Relaxed structures: Cs3PbSb3

In Cs3PbSb3, every Pb atom was replaced by Ge or Sn. Each began in the structure of Cs3PbSb3, and the atoms and the lattice relaxed within its symmetry.

Cs3PbSb3 (Cm), relaxed in PBEsol (GPAW):
{"group": "Cm", "cell": {"a": 18.832, "b": 4.438, "c": 7.409, "beta": 96.63}, "sites": [["Cs", "2a", 0.0021, 0, 0.9998], ["Cs", "2a", 0.2102, 0.5, 0.2509], ["Cs", "2a", 0.4192, 0, 0.4978], ["Pb", "2a", 0.1281, 0.5, 0.756], ["Sb", "2a", 0.0872, 0, 0.503], ["Sb", "2a", 0.2879, 0.5, 0.7494], ["Sb", "2a", 0.3343, 0, 0.9808]]}

Cs3GeSb3 (Cm), relaxed in PBEsol (GPAW):
{"group": "Cm", "cell": {"a": 18.251, "b": 4.261, "c": 7.398, "beta": 97.66}, "sites": [["Cs", "2a", 0.0819, 0.5, 0.4971], ["Cs", "2a", 0.2919, 0, 0.7684], ["Cs", "2a", 0.4893, 0.5, 0.9931], ["Ge", "2a", 0.3746, 0, 0.2413], ["Sb", "2a", 0.1638, 0.5, 0.0296], ["Sb", "2a", 0.2267, 0, 0.2604], ["Sb", "2a", 0.4028, 0.5, 0.4723]]}

Cs3SnSb3 (Cm), relaxed in PBEsol (GPAW):
{"group": "Cm", "cell": {"a": 18.694, "b": 4.375, "c": 7.44, "beta": 97.24}, "sites": [["Cs", "2a", 0.0051, 0, 0.0044], ["Cs", "2a", 0.2097, 0.5, 0.2444], ["Cs", "2a", 0.4187, 0, 0.5024], ["Sb", "2a", 0.0901, 0, 0.5082], ["Sb", "2a", 0.2832, 0.5, 0.7468], ["Sb", "2a", 0.3351, 0, 0.9782], ["Sn", "2a", 0.1271, 0.5, 0.7533]]}

Cs3GeSb3 (Cm), held on the lattice of Cs3PbSb3, relaxed in r2SCAN (VASP):
{"group": "Cm", "cell": {"a": 19.289, "b": 4.479, "c": 7.554, "beta": 96.83}, "sites": [["Cs", "2a", 0.0808, 0.5, 0.4967], ["Cs", "2a", 0.293, 0, 0.7631], ["Cs", "2a", 0.4895, 0.5, 0.0023], ["Ge", "2a", 0.3699, 0, 0.2428], ["Sb", "2a", 0.1686, 0.5, 0.0359], ["Sb", "2a", 0.2262, 0, 0.2581], ["Sb", "2a", 0.403, 0.5, 0.4634]]}

Cs3GeSb3 (Cm), held on the lattice of Cs3PbSb3, relaxed in PBEsol (GPAW):
{"group": "Cm", "cell": {"a": 18.832, "b": 4.437, "c": 7.409, "beta": 96.63}, "sites": [["Cs", "2a", 0.0801, 0.5, 0.4969], ["Cs", "2a", 0.2924, 0, 0.7648], ["Cs", "2a", 0.4909, 0.5, 0.0006], ["Ge", "2a", 0.3719, 0, 0.24], ["Sb", "2a", 0.1677, 0.5, 0.0352], ["Sb", "2a", 0.2265, 0, 0.2596], ["Sb", "2a", 0.4015, 0.5, 0.4651]]}
